Relaxed point defects in BNC14Si16 (I-42m)

Each is one defect in a periodic cell, named by the atoms that it adds and removes. Nearby atoms may have rearranged, and its site needn't be the most stable one. Unless it was free, the lattice is the bulk crystal's, which may come from another functional.

N in place of one Si atom (B4C56N5Si63, charge -1), loosely relaxed in r2SCAN:
128
Lattice="-8.7285 8.7285 0 8.7285 8.7285 0 0 8.7285 -8.7437" pbc="T T T"
C -2.206 10.936 -8.739
C -6.521 15.252 -8.739
B 0.12 8.85 -8.501
Si -1.015 11.942 -7.683
Si 3.226 11.955 -7.69
Si 1.097 14.17 -7.667
Si -5.511 16.437 -7.678
Si 3.274 16.364 -7.66
Si 5.462 18.535 -7.652
Si -3.285 18.551 -7.666
Si -1.091 20.728 -7.66
Si 1.08 22.916 -7.651
Si -3.261 14.192 -7.64
Si 5.462 14.188 -7.65
Si 7.615 16.343 -7.627
Si -1.103 16.352 -7.644
Si 1.104 18.559 -7.642
Si 3.266 20.721 -7.637
N 0.738 9.46 -7.192
C 1.98 8.809 -6.564
C 0.084 10.712 -6.569
C -2.134 13.057 -6.597
C 2.184 13.089 -6.6
C -4.398 15.319 -6.597
C 4.354 15.275 -6.59
C -4.371 19.639 -6.6
C 4.373 19.631 -6.591
C -2.181 21.811 -6.59
C 2.176 21.831 -6.59
C 8.702 15.248 -6.52
C 0.002 15.267 -6.541
C 6.517 17.432 -6.521
C -2.191 17.458 -6.54
C 2.191 17.464 -6.534
C 0.007 19.65 -6.533
Si 1.052 7.62 -5.467
Si -1.106 9.781 -5.47
Si 3.227 9.844 -5.511
Si -3.243 11.982 -5.487
Si 1.12 11.954 -5.512
Si 5.454 11.982 -5.487
Si -5.472 14.211 -5.487
Si -1.079 14.172 -5.474
Si 3.255 14.182 -5.487
Si 7.621 14.164 -5.458
Si 5.437 16.348 -5.457
Si -3.283 16.375 -5.473
Si 1.102 16.355 -5.484
Si 3.281 18.547 -5.462
Si -1.101 18.558 -5.485
Si 1.093 20.737 -5.462
C -2.161 6.567 -4.368
C 2.145 6.585 -4.384
C 4.342 8.737 -4.4
C -2.142 10.872 -4.384
C 2.153 10.881 -4.366
B -4.349 13.107 -4.399
C 0.009 13.069 -4.401
B 4.361 13.09 -4.372
C 8.724 13.091 -4.376
C -2.139 15.316 -4.384
C 2.153 15.304 -4.374
N 0.006 17.464 -4.378
C 4.362 17.454 -4.374
C -2.154 19.611 -4.374
C 2.16 19.617 -4.381
N -0.019 8.709 -4.344
Si 1.094 5.455 -3.296
Si -1.112 7.616 -3.251
Si 3.275 7.637 -3.298
Si -3.271 9.819 -3.296
Si 1.095 9.82 -3.263
Si 5.458 9.823 -3.281
Si -5.452 12.003 -3.281
Si -1.088 12.001 -3.298
Si 3.26 11.987 -3.268
Si 7.641 12.001 -3.279
Si -3.25 14.205 -3.28
Si 1.098 14.183 -3.282
Si 5.462 14.19 -3.262
Si -1.086 16.368 -3.262
Si 3.273 16.368 -3.278
Si 1.113 18.569 -3.256
C -2.176 4.369 -2.157
C 2.181 4.39 -2.201
C 0.003 6.535 -2.215
C -4.361 6.555 -2.155
C 4.382 6.571 -2.172
C -2.193 8.733 -2.215
C 2.192 8.721 -2.218
C -8.722 10.933 -2.216
C -4.337 10.91 -2.201
C -0.007 10.918 -2.218
C 4.361 10.903 -2.155
C -2.159 13.11 -2.173
C 2.172 13.088 -2.155
C 0.015 15.307 -2.183
C -2.145 17.472 -2.183
C 2.203 17.464 -2.216
Si 1.143 3.269 -1.093
Si -1.079 5.444 -1.086
Si 3.277 5.461 -1.124
Si -3.283 7.649 -1.084
Si 1.105 7.617 -1.108
Si 5.469 7.646 -1.09
Si -1.11 9.832 -1.108
Si 3.274 9.81 -1.091
Si -5.46 9.872 -1.093
Si -3.265 12.005 -1.123
Si 1.082 11.999 -1.089
Si 5.474 11.987 -1.105
Si -1.082 14.194 -1.09
Si 3.259 14.201 -1.105
Si 7.7 9.852 -1.044
Si 1.121 16.423 -1.046
C -6.427 11.034 -0.126
N -4.364 4.365 0.001
C 0.018 4.359 -0.018
C -2.211 6.518 -0.006
C 2.219 6.515 -0.008
C -4.372 8.748 -0.016
B 0.001 8.729 -0.007
C 4.368 8.728 -0.003
C -2.214 10.947 -0.007
C 2.213 10.941 -0.005
N -4.328 13.129 -0.021
C -0.001 13.097 -0.002
C -2.206 15.251 -0.005

C in place of one B atom (B7C113N8Si128, charge +1), relaxed in r2SCAN:
256
Lattice="8.7285 8.7285 -8.7437 8.7285 8.7285 8.7437 8.7285 -8.7285 -8.7437" pbc="T T T"
C 15.291 -0.004 -15.298
C 17.461 2.166 -15.298
Si 16.358 1.099 -14.22
C 13.102 0 -13.126
C 15.307 2.15 -13.118
Si 12.011 -1.094 -12.031
Si 14.18 1.092 -12.028
Si 11.989 3.26 -12.011
Si 16.365 3.276 -12.028
C 15.266 0.006 -10.958
C 17.451 2.19 -10.958
C 10.901 -4.374 -10.897
C 13.1 -2.176 -10.902
C 13.086 2.173 -10.903
C 10.902 4.361 -10.897
C 15.283 4.37 -10.903
C 19.632 4.357 -10.901
C 13.096 6.555 -10.898
C 21.831 6.555 -10.898
Si 11.991 -3.262 -9.851
Si 9.834 -1.103 -9.85
Si 14.192 3.265 -9.855
Si 11.987 5.47 -9.853
Si 20.719 5.466 -9.851
Si 9.813 -5.451 -9.83
Si 14.184 -1.087 -9.831
Si 12.002 1.084 -9.834
Si 16.352 1.105 -9.848
Si 9.815 3.266 -9.833
Si 18.543 3.273 -9.831
Si 16.373 5.455 -9.834
Si 9.819 7.637 -9.835
C 8.728 -4.362 -8.744
C 10.941 -2.21 -8.741
B 8.728 -0.001 -8.744
C 13.093 0 -8.744
C 10.941 2.21 -8.746
C 15.243 2.214 -8.742
C 8.729 4.362 -8.744
N 13.084 4.372 -8.744
C 17.457 4.364 -8.744
C 10.917 6.54 -8.742
C 15.247 6.516 -8.747
C 19.667 6.516 -8.741
Si 7.644 -5.451 -7.657
Si 9.815 -3.266 -7.655
Si 12.002 -1.084 -7.654
Si 14.185 1.086 -7.656
Si 7.642 3.267 -7.654
Si 16.37 3.273 -7.656
Si 9.814 5.451 -7.657
Si 18.541 5.455 -7.654
Si 12.006 7.643 -7.657
Si 20.723 7.642 -7.655
Si 7.623 -1.103 -7.637
Si 9.834 1.103 -7.637
Si 11.991 3.262 -7.636
Si 14.195 5.466 -7.636
Si 16.353 7.623 -7.637
C 10.902 -4.361 -6.59
C 13.087 -2.174 -6.584
C 13.1 2.175 -6.586
C 10.901 4.374 -6.589
C 15.281 4.357 -6.586
C 19.63 4.37 -6.584
C 8.725 6.561 -6.554
C 13.083 6.555 -6.589
C 21.818 6.555 -6.59
C 10.896 8.732 -6.554
C 8.723 -2.189 -6.528
C 6.535 -0.008 -6.525
C 10.922 0.007 -6.526
C 15.267 -0.006 -6.529
C 8.734 2.188 -6.529
C 17.463 2.19 -6.53
C 17.449 6.535 -6.525
C 15.268 8.723 -6.528
C 19.646 8.734 -6.528
C 17.464 10.921 -6.526
Si 5.469 -5.469 -5.478
Si 9.824 -5.457 -5.47
Si 7.636 -3.278 -5.463
Si 11.99 -3.26 -5.476
Si 5.446 -1.094 -5.456
Si 9.831 -1.1 -5.479
Si 14.181 -1.091 -5.46
Si 7.627 1.099 -5.478
Si 12.011 1.095 -5.456
Si 16.355 1.102 -5.484
Si 5.468 3.26 -5.477
Si 9.821 3.278 -5.463
Si 14.197 3.261 -5.476
Si 18.548 3.276 -5.46
Si 16.362 5.446 -5.456
Si 7.633 5.457 -5.47
Si 11.988 5.468 -5.478
Si 20.717 5.467 -5.476
Si 9.827 7.629 -5.476
Si 14.179 7.636 -5.463
Si 18.556 7.626 -5.479
Si 22.914 7.634 -5.47
Si 12 9.824 -5.47
Si 16.357 9.83 -5.478
Si 20.735 9.821 -5.463
B 4.365 -4.366 -4.372
C 8.729 -4.374 -4.382
C 6.576 -2.155 -4.374
C 10.883 -2.153 -4.37
C 4.355 0 -4.361
N 8.729 0 -4.372
C 13.102 0 -4.361
C 6.574 2.153 -4.37
C 10.882 2.154 -4.374
C 15.307 2.15 -4.365
B 4.364 4.363 -4.372
C 8.728 4.373 -4.383
B 13.092 4.364 -4.372
C 17.457 4.355 -4.361
C 6.578 6.578 -4.379
C 10.879 6.578 -4.374
C 15.302 6.575 -4.374
C 19.61 6.574 -4.37
N 8.728 8.728 -4.374
C 13.083 8.729 -4.383
N 17.457 8.728 -4.372
C 10.879 10.879 -4.379
C 15.304 10.883 -4.37
C 19.611 10.881 -4.374
C 17.457 13.101 -4.361
Si 5.469 -3.261 -3.267
Si 9.823 -3.282 -3.287
Si 3.271 -1.095 -3.274
Si 7.629 -1.102 -3.265
Si 12.007 -1.092 -3.281
Si 5.451 1.092 -3.281
Si 9.828 1.102 -3.265
Si 14.186 1.095 -3.274
Si 3.259 3.26 -3.265
Si 7.634 3.282 -3.287
Si 11.988 3.261 -3.267
Si 16.362 3.271 -3.274
Si 5.468 5.468 -3.267
Si 9.82 5.452 -3.284
Si 14.196 5.468 -3.267
Si 18.549 5.45 -3.281
Si 7.626 7.626 -3.26
Si 12.005 7.637 -3.284
Si 16.354 7.629 -3.265
Si 9.83 9.831 -3.26
Si 14.175 9.823 -3.287
Si 18.559 9.828 -3.265
Si 11.989 11.989 -3.267
Si 16.365 12.006 -3.281
Si 18.552 14.186 -3.274
C 8.736 -2.194 -2.218
C 6.54 0.006 -2.215
C 10.917 -0.006 -2.215
C 15.29 0.003 -2.189
C 4.354 2.173 -2.154
C 8.721 2.193 -2.218
C 13.089 2.173 -2.154
C 17.453 2.166 -2.189
C 6.553 4.371 -2.158
C 10.902 4.358 -2.159
C 15.284 4.368 -2.154
C 8.734 6.538 -2.214
C 17.463 6.54 -2.215
C 13.099 6.555 -2.16
C 10.919 8.723 -2.215
C 15.263 8.736 -2.218
C 19.65 8.721 -2.218
C 13.085 10.904 -2.158
C 17.451 10.917 -2.215
C 15.284 13.102 -2.154
Si 5.462 -1.087 -1.089
Si 9.832 -1.105 -1.107
Si 14.179 -1.086 -1.086
Si 3.278 1.085 -1.086
Si 7.626 1.105 -1.106
Si 11.995 1.086 -1.089
Si 16.365 1.091 -1.091
Si 5.466 3.262 -1.108
Si 9.813 3.273 -1.09
Si 14.199 3.258 -1.109
Si 7.642 5.456 -1.087
Si 11.993 5.464 -1.111
Si 16.371 5.462 -1.089
Si 9.833 7.623 -1.105
Si 14.184 7.644 -1.09
Si 12.001 9.815 -1.088
Si 16.352 9.831 -1.106
Si 14.195 11.99 -1.108
Si 16.372 14.179 -1.087
C 0 0 0
C 4.366 -0.001 0
B 8.728 -0.001 0
C 13.09 -0.001 0
C 2.188 2.188 -0.002
C 6.518 2.212 0.003
C 10.939 2.212 -0.003
C 15.269 2.188 0.002
N 4.356 4.356 0
C 8.729 4.364 0
N 13.101 4.356 0
C 6.515 6.515 -0.002
C 10.942 6.515 0.001
C 15.244 6.518 -0.003
B 8.728 8.727 0
C 13.092 8.728 0
C 10.942 10.942 -0.002
C 15.245 10.938 0.003
N 13.101 13.101 0
C 15.269 15.268 -0.002
Si 1.091 1.09 1.091
Si 5.462 1.086 1.089
Si 9.832 1.105 1.106
Si 14.179 1.084 1.086
Si 3.258 3.258 1.109
Si 7.644 3.273 1.09
Si 11.99 3.262 1.108
Si 5.464 5.464 1.111
Si 9.815 5.456 1.087
Si 14.195 5.466 1.107
Si 7.623 7.623 1.105
Si 12.001 7.641 1.087
Si 9.833 9.833 1.105
Si 14.184 9.812 1.09
Si 11.993 11.993 1.111
Si 14.199 14.199 1.109
Si 16.366 16.365 1.091
C 4.368 2.173 2.154
C 13.103 2.173 2.154
C 6.555 4.358 2.159
C 10.904 4.371 2.158
C 15.284 4.354 2.154
C 8.723 6.538 2.214
C 13.086 6.553 2.158
C 10.919 8.734 2.214
C 13.099 10.902 2.159
C 15.284 13.089 2.154
Si 5.469 3.261 3.267
Si 9.823 3.282 3.287
Si 7.637 5.452 3.284
Si 11.989 5.468 3.267
Si 9.831 7.626 3.26
Si 12.005 9.82 3.284
B 4.365 4.364 4.372
C 6.578 6.578 4.374
C 10.879 6.578 4.379
N 8.729 8.728 4.374
C 10.879 10.878 4.374
Si 5.469 5.468 5.478
Si 7.629 7.629 5.476
Si 9.827 9.827 5.476
C 8.732 6.561 6.554
C 10.895 8.724 6.555

C in place of one N atom (B8C113N7Si128, charge -1), relaxed in r2SCAN:
256
Lattice="8.7285 8.7285 -8.7437 8.7285 8.7285 8.7437 8.7285 -8.7285 -8.7437" pbc="T T T"
Si 14.185 -1.094 -14.204
Si 16.371 1.087 -14.209
Si 14.194 3.264 -14.215
Si 18.551 3.273 -14.205
C 13.093 0 -13.115
C 15.289 2.168 -13.119
Si 12.011 -1.091 -12.028
Si 14.184 1.095 -12.027
Si 11.989 3.263 -12.01
Si 16.363 3.272 -12.026
Si 18.549 5.446 -12.028
C 10.903 -4.37 -10.902
C 13.097 -2.176 -10.901
C 15.252 0.004 -10.945
C 13.083 2.178 -10.899
C 17.453 2.204 -10.945
C 10.901 4.359 -10.9
C 15.28 4.374 -10.899
C 19.633 4.36 -10.901
C 13.098 6.556 -10.9
C 21.827 6.554 -10.902
Si 11.993 -3.262 -9.853
Si 16.352 1.105 -9.856
Si 14.193 3.264 -9.851
Si 20.719 5.464 -9.853
Si 9.815 -5.455 -9.831
Si 9.834 -1.103 -9.85
Si 14.184 -1.082 -9.833
Si 12.001 1.087 -9.831
Si 18.539 3.273 -9.833
Si 11.99 5.467 -9.85
Si 16.37 5.457 -9.831
Si 9.832 7.625 -9.844
C 10.94 -2.21 -8.743
B 8.729 -0.001 -8.744
C 13.088 0 -8.74
C 10.939 2.212 -8.745
C 15.243 2.214 -8.739
N 13.091 4.366 -8.742
C 17.457 4.369 -8.74
C 10.941 6.516 -8.742
C 15.245 6.518 -8.745
C 19.667 6.517 -8.743
B 8.728 8.728 -8.741
Si 7.647 -5.455 -7.654
Si 9.816 -3.272 -7.656
Si 11.999 -1.084 -7.654
Si 14.184 1.087 -7.657
Si 7.641 3.273 -7.656
Si 16.371 3.273 -7.656
Si 9.81 5.456 -7.654
Si 18.541 5.458 -7.654
Si 12.001 7.647 -7.654
Si 20.729 7.641 -7.656
Si 22.913 9.81 -7.654
Si 7.625 -1.105 -7.637
Si 9.832 1.105 -7.638
Si 11.99 3.265 -7.634
Si 14.192 5.467 -7.634
Si 7.623 7.624 -7.63
Si 16.352 7.626 -7.637
Si 9.833 9.833 -7.631
C 10.906 -4.354 -6.588
C 13.087 -2.173 -6.587
C 13.099 2.174 -6.586
C 10.904 4.369 -6.586
C 15.283 4.358 -6.586
C 19.629 4.37 -6.587
C 13.088 6.553 -6.586
C 21.811 6.551 -6.588
C 8.732 -6.524 -6.542
C 8.723 -2.191 -6.529
C 6.54 -0.007 -6.527
C 10.917 0.007 -6.528
C 15.268 -0.006 -6.53
C 8.734 2.19 -6.529
C 17.463 2.19 -6.53
C 8.725 6.524 -6.541
C 17.45 6.54 -6.527
C 10.933 8.732 -6.542
C 15.267 8.723 -6.529
C 19.648 8.734 -6.529
C 23.981 8.725 -6.541
C 17.464 10.917 -6.528
Si 7.637 -3.283 -5.459
Si 11.991 -3.261 -5.477
Si 5.451 -1.093 -5.459
Si 9.829 -1.102 -5.48
Si 14.18 -1.091 -5.462
Si 7.628 1.102 -5.479
Si 12.006 1.094 -5.46
Si 16.357 1.1 -5.481
Si 9.82 3.283 -5.46
Si 14.2 3.257 -5.476
Si 18.549 3.277 -5.462
Si 7.634 5.456 -5.461
Si 11.992 5.465 -5.471
Si 16.363 5.451 -5.459
Si 20.718 5.466 -5.477
Si 9.815 7.642 -5.465
Si 14.175 7.637 -5.459
Si 18.559 7.628 -5.48
Si 12.001 9.823 -5.461
Si 16.355 9.829 -5.479
Si 20.74 9.821 -5.459
C 8.729 -4.365 -4.372
C 6.576 -2.154 -4.373
C 10.881 -2.154 -4.371
C 4.364 0 -4.372
N 8.729 0 -4.372
C 13.093 0 -4.372
C 15.307 2.15 -4.369
C 6.576 2.153 -4.371
C 10.881 2.153 -4.373
C 8.729 4.364 -4.372
B 13.1 4.356 -4.373
C 17.457 4.364 -4.372
C 6.56 6.56 -4.368
C 10.897 6.56 -4.376
C 15.304 6.576 -4.373
C 19.61 6.576 -4.371
C 8.728 8.728 -4.372
C 13.093 8.729 -4.372
N 17.457 8.729 -4.372
C 10.897 10.897 -4.368
C 15.304 10.881 -4.371
C 19.61 10.881 -4.373
Si 5.466 -3.261 -3.266
Si 3.277 -1.091 -3.282
Si 7.628 -1.102 -3.264
Si 12.006 -1.093 -3.284
Si 5.451 1.094 -3.284
Si 9.829 1.102 -3.264
Si 14.18 1.092 -3.282
Si 7.637 3.282 -3.284
Si 11.991 3.261 -3.266
Si 16.365 3.277 -3.282
Si 5.465 5.465 -3.272
Si 9.823 5.456 -3.283
Si 14.196 5.466 -3.266
Si 18.551 5.451 -3.284
Si 7.642 7.642 -3.278
Si 12.001 7.635 -3.283
Si 16.355 7.628 -3.264
Si 9.815 9.815 -3.279
Si 14.174 9.821 -3.284
Si 18.559 9.829 -3.264
Si 11.992 11.992 -3.272
Si 16.364 12.006 -3.284
C 8.734 -2.191 -2.215
C 6.54 0.007 -2.216
C 10.917 -0.007 -2.217
C 15.267 0.006 -2.213
C 4.358 2.174 -2.158
C 8.723 2.19 -2.215
C 13.087 2.173 -2.157
C 17.451 2.19 -2.213
C 6.553 4.369 -2.157
C 10.906 4.355 -2.155
C 15.285 4.37 -2.157
C 8.732 6.524 -2.202
C 17.464 6.54 -2.216
C 13.102 6.551 -2.156
C 10.933 8.725 -2.202
C 15.266 8.735 -2.215
C 19.647 8.723 -2.215
C 13.088 10.904 -2.157
C 17.45 10.917 -2.216
C 15.283 13.099 -2.158
Si 5.458 -1.084 -1.089
Si 9.832 -1.105 -1.106
Si 14.184 -1.087 -1.087
Si 3.273 1.087 -1.087
Si 7.626 1.105 -1.106
Si 11.999 1.084 -1.089
Si 16.354 1.103 -1.1
Si 5.467 3.265 -1.11
Si 9.816 3.273 -1.088
Si 14.195 3.262 -1.107
Si 7.647 5.456 -1.089
Si 11.993 5.465 -1.107
Si 16.373 5.458 -1.089
Si 9.834 7.624 -1.113
Si 14.185 7.641 -1.087
Si 12.001 9.81 -1.089
Si 16.352 9.832 -1.106
Si 14.193 11.991 -1.11
Si 18.541 12 -1.089
Si 16.371 14.185 -1.087
C 4.369 0 -0.004
B 8.729 -0.001 0
C 13.088 0 -0.004
C 2.214 2.214 -0.005
C 6.518 2.212 0.001
C 10.94 2.21 -0.001
C 15.245 2.212 0.002
N 4.366 4.366 -0.002
C 8.729 4.359 0.004
N 13.094 4.363 0.002
C 17.457 4.369 -0.004
C 6.517 6.516 -0.002
C 10.942 6.515 0.004
C 15.247 6.517 -0.001
B 8.729 8.728 -0.003
C 13.098 8.728 0.004
C 10.941 10.941 -0.002
C 15.245 10.939 0.001
N 13.091 13.091 -0.002
C 17.457 13.088 -0.004
C 15.243 15.243 -0.004
Si 5.456 1.087 1.088
Si 9.833 1.103 1.106
Si 3.264 3.264 1.108
Si 7.644 3.271 1.089
Si 11.993 3.262 1.11
Si 5.467 5.467 1.106
Si 9.815 5.456 1.087
Si 14.195 5.464 1.11
Si 7.625 7.625 1.1
Si 12.002 7.642 1.087
Si 9.832 9.832 1.1
Si 14.186 9.813 1.089
Si 11.99 11.99 1.107
Si 14.193 14.193 1.108
C 4.374 2.178 2.155
C 13.097 2.176 2.157
C 6.556 4.359 2.157
C 10.902 4.371 2.158
C 15.281 4.36 2.157
C 8.723 6.539 2.214
C 13.087 6.554 2.158
C 10.918 8.734 2.213
C 13.099 10.901 2.157
C 15.28 13.083 2.155
Si 5.468 3.263 3.266
Si 9.822 3.278 3.284
Si 7.637 5.451 3.282
Si 11.986 5.471 3.268
Si 9.829 7.629 3.263
Si 12.006 9.821 3.282
Si 14.195 11.99 3.266
B 4.371 4.371 4.373
C 8.729 4.364 4.372
B 13.086 4.37 4.371
C 6.579 6.579 4.369
C 10.878 6.579 4.374
N 8.729 8.729 4.372
C 10.878 10.878 4.369
B 13.085 13.085 4.373
Si 5.471 5.471 5.476
Si 9.82 5.451 5.462
Si 7.628 7.628 5.481
Si 9.828 9.829 5.481
Si 11.986 11.986 5.476
C 8.734 6.539 6.53
C 10.918 8.723 6.53
